Relaxed surfaces of FeLa2Pd6 (Fm-3m)

Miller indices refer to the conventional cell with roughly a = 8.7 Å. A slab's termination, or an adsorbate's site, needn't be the most stable one. Unless it was free, the lattice is the bulk crystal's, which may come from another functional.

A (111) slab (4 Fe, 8 La and 24 Pd atoms), relaxed in r2SCAN:
36
Lattice="6.233 0 0 -3.1165 5.398 0 0 0 33.7322" pbc="T T F"
Pd 1.746 1.008 7.773
Pd 4.487 1.008 7.773
Pd 3.117 3.382 7.773
La 0 3.599 8.009
Fe 0 0 9.175
La 3.117 1.799 10.366
Pd 0 1.99 10.631
Pd -1.393 4.403 10.631
Pd 1.393 4.403 10.631
Pd -1.394 2.794 12.891
Pd 1.394 2.794 12.891
Pd 0 5.208 12.891
La 0 0 13.055
Fe 3.117 1.799 14.319
La 0 3.599 15.57
Pd 1.388 0.801 15.735
Pd 4.845 0.801 15.735
Pd 3.117 3.796 15.735
Pd 0 1.602 17.997
Pd -1.729 4.597 17.997
Pd 1.729 4.597 17.997
La 3.117 1.799 18.162
Fe 0 3.599 19.413
La 0 0 20.677
Pd 3.117 0.19 20.842
Pd 1.723 2.604 20.842
Pd 4.51 2.604 20.842
Pd 1.724 0.995 23.101
Pd 4.509 0.995 23.101
Pd 3.117 3.407 23.101
La 0 3.599 23.365
Fe 0 0 24.557
La 3.117 1.799 25.724
Pd 0 2.016 25.958
Pd -1.371 4.39 25.958
Pd 1.371 4.39 25.958

A (111) slab (8 Fe, 16 La and 48 Pd atoms, net moment 0.3 μB), relaxed in r2SCAN:
72
Lattice="6.233 0 0 0 10.7959 0 0 0 35.997" pbc="T T F"
Fe 0 0.039 8.068
La 3.117 1.719 9.077
Pd 0 2.242 9.121
La 0 7.005 9.228
Pd 1.739 4.477 9.261
Pd 4.494 4.477 9.261
Pd 1.752 9.603 9.257
Pd 4.481 9.603 9.257
Pd 3.117 6.991 9.397
Pd 0 4.857 11.347
Pd 1.45 2.562 11.422
Pd 4.783 2.562 11.422
La 0 10.694 11.461
Pd 3.117 10.656 11.516
Pd 1.719 8.13 11.57
Pd 4.514 8.13 11.57
La 3.117 5.26 11.782
Fe 0 6.818 12.781
Fe 3.117 1.864 13.079
Pd 0 8.934 14.141
La 3.117 8.926 14.135
Pd 1.372 0.587 14.197
Pd 4.861 0.587 14.197
La 0 3.489 14.202
Pd 1.725 6.217 14.439
Pd 4.508 6.217 14.439
Pd 3.117 3.83 14.512
Pd 0 1.357 16.441
Pd 1.394 9.793 16.485
Pd 4.839 9.793 16.485
La 3.117 1.732 16.736
Pd 1.729 4.652 16.732
Pd 4.504 4.652 16.732
La 0 7.137 16.698
Pd 3.117 7.164 16.724
Fe 0 3.319 17.843
Fe 3.117 9.276 18.154
La 0 0.067 19.261
Pd 0 5.431 19.273
La 3.117 5.458 19.299
Pd 1.388 7.943 19.265
Pd 4.845 7.943 19.265
Pd 1.723 2.802 19.512
Pd 4.51 2.802 19.512
Pd 3.117 0.443 19.556
Pd 0 8.766 21.485
Pd 1.391 6.378 21.558
Pd 4.842 6.378 21.558
Pd 1.745 1.212 21.8
Pd 4.488 1.212 21.8
La 3.117 9.106 21.795
La 0 3.669 21.862
Pd 3.117 3.661 21.856
Fe 0 10.732 22.918
Fe 3.117 5.777 23.216
La 0 7.335 24.215
Pd 1.397 4.466 24.427
Pd 4.836 4.466 24.427
Pd 0 1.939 24.481
La 3.117 1.901 24.536
Pd 3.117 7.738 24.65
Pd 1.667 10.033 24.575
Pd 4.566 10.033 24.575
Pd 0 5.605 26.6
Pd 1.365 2.992 26.74
Pd 4.868 2.992 26.74
Pd 1.377 8.118 26.736
Pd 4.856 8.118 26.736
La 3.117 5.591 26.769
La 0 0.081 26.92
Pd 3.117 10.353 26.876
Fe 3.117 1.76 27.929

A (110) slab (8 Fe, 16 La and 48 Pd atoms), relaxed in r2SCAN:
72
Lattice="10.7959 0 0 -3.5986 10.1785 0 0 0 27.7633" pbc="T T F"
Pd 0.929 1.314 8.087
Pd 2.67 3.775 8.087
Pd 4.527 6.403 8.087
Pd 6.269 8.865 8.087
Fe 5.398 0 8.957
Fe -1.799 5.089 8.957
La 9.056 1.23 9.22
La 5.338 3.86 9.22
La 1.859 6.319 9.22
La -1.859 8.949 9.22
Pd 3.407 1.406 9.381
Pd 0.192 3.683 9.381
Pd 7.006 6.496 9.381
Pd 3.79 8.772 9.381
Pd 6.382 1.391 10.732
Pd 8.012 3.698 10.732
Pd -0.815 6.48 10.732
Pd 0.815 8.788 10.732
Pd 0.978 1.384 10.774
Pd 2.62 3.706 10.774
Pd 4.577 6.473 10.774
Pd 6.219 8.795 10.774
Pd 8.808 1.406 12.154
Pd 5.587 3.683 12.154
Pd 1.61 6.495 12.154
Pd -1.61 8.772 12.154
La 3.617 1.259 12.368
La -0.018 3.83 12.368
La 7.215 6.349 12.368
La 3.581 8.919 12.368
Fe 0 0 12.549
Fe 3.599 5.089 12.549
Pd 6.421 1.446 13.557
Pd 7.974 3.643 13.557
Pd -0.777 6.536 13.557
Pd 0.777 8.732 13.557
Pd 1.023 1.446 14.206
Pd 2.576 3.643 14.206
Pd 4.621 6.536 14.206
Pd 6.175 8.732 14.206
Fe 5.398 0 15.215
Fe -1.799 5.089 15.215
La 9.015 1.259 15.396
La 5.38 3.83 15.396
La 1.817 6.349 15.396
La -1.817 8.919 15.396
Pd 3.41 1.406 15.609
Pd 0.189 3.683 15.609
Pd 7.008 6.495 15.609
Pd 3.788 8.772 15.609
Pd 0.984 1.391 17.032
Pd 6.376 1.384 16.99
Pd 2.615 3.698 17.032
Pd 8.018 3.706 16.99
Pd -0.821 6.473 16.99
Pd 4.583 6.48 17.032
Pd 0.821 8.795 16.99
Pd 6.213 8.788 17.032
Pd 8.805 1.406 18.382
Pd 5.59 3.683 18.382
Pd 1.608 6.496 18.382
Pd -1.608 8.772 18.382
La 3.658 1.23 18.544
La -0.06 3.86 18.544
La 7.257 6.319 18.544
La 3.539 8.949 18.544
Fe 0 0 18.806
Fe 3.599 5.089 18.806
Pd 6.327 1.314 19.676
Pd 8.068 3.775 19.676
Pd -0.871 6.403 19.676
Pd 0.871 8.865 19.676

A (331) slab (6 Fe, 12 La and 36 Pd atoms), relaxed in r2SCAN:
54
Lattice="6.233 0 0 3.1165 13.5846 0 0 0 26.8736" pbc="T T F"
Pd 6.232 4.314 7.932
Pd 4.694 10.862 8.128
Pd 7.771 10.862 8.128
La 3.116 4.114 8.181
Fe 6.233 1.834 8.295
Pd 4.75 6.568 8.463
Pd 7.714 6.568 8.462
La 6.233 13.066 8.986
Pd 3.116 13.015 9.091
Pd 3.116 8.975 9.421
La 6.232 8.74 9.868
Pd 1.724 2.059 10.027
Pd 4.51 2.059 10.027
Fe 3.115 6.686 10.337
La 6.233 4.545 10.763
Pd 4.467 11.134 10.757
Pd 7.998 11.133 10.756
Pd 3.117 4.307 11.079
Pd 3.116 0.478 11.843
La 6.233 0.115 11.977
Pd 4.843 6.819 12.111
Pd 7.621 6.82 12.113
Fe 6.233 11.65 12.342
La 3.116 9.241 12.738
Pd 1.71 2.665 12.789
Pd 4.524 2.664 12.789
Pd 6.232 9.182 12.957
Pd 6.233 5.121 13.917
La 3.117 5.06 14.136
Pd 4.523 11.636 14.084
Pd 7.942 11.636 14.085
Fe 6.234 2.652 14.531
Pd 4.844 7.482 14.761
Pd 7.622 7.482 14.763
La 3.117 0.601 14.894
Pd 6.233 0.239 15.029
Pd 3.116 9.994 15.796
Pd 1.766 3.165 16.118
Pd 4.468 3.166 16.118
La 6.233 9.755 16.113
Fe 3.118 7.615 16.536
Pd 4.509 12.243 16.845
Pd 7.956 12.244 16.845
La 6.234 5.559 17.006
Pd 3.117 5.325 17.453
Pd 3.117 1.28 17.781
La 6.234 1.234 17.888
Pd 4.751 7.729 18.412
Pd 7.717 7.73 18.412
Fe 6.233 12.461 18.579
Pd 1.542 3.435 18.746
Pd 4.693 3.435 18.746
La 3.117 10.187 18.692
Pd 6.234 9.982 18.945
